Relaxed crystal structures

TaPt3 (Pm-3m), relaxed in r2SCAN:
{"group": "Pm-3m", "cell": {"a": 3.971}, "sites": [["Ta", "1a", 0, 0, 0], ["Pt", "3c", 0, 0.5, 0.5]]}

WPt3 (Pm-3m), relaxed in r2SCAN:
{"group": "Pm-3m", "cell": {"a": 3.949}, "sites": [["W", "1a", 0, 0, 0], ["Pt", "3c", 0, 0.5, 0.5]]}

NbPt3 (Pm-3m), relaxed in r2SCAN:
{"group": "Pm-3m", "cell": {"a": 3.975}, "sites": [["Nb", "1a", 0, 0, 0], ["Pt", "3c", 0, 0.5, 0.5]]}

UPt3 (Pm-3m), relaxed in r2SCAN:
{"group": "Pm-3m", "cell": {"a": 4.152}, "sites": [["U", "1a", 0, 0, 0], ["Pt", "3c", 0, 0.5, 0.5]]}
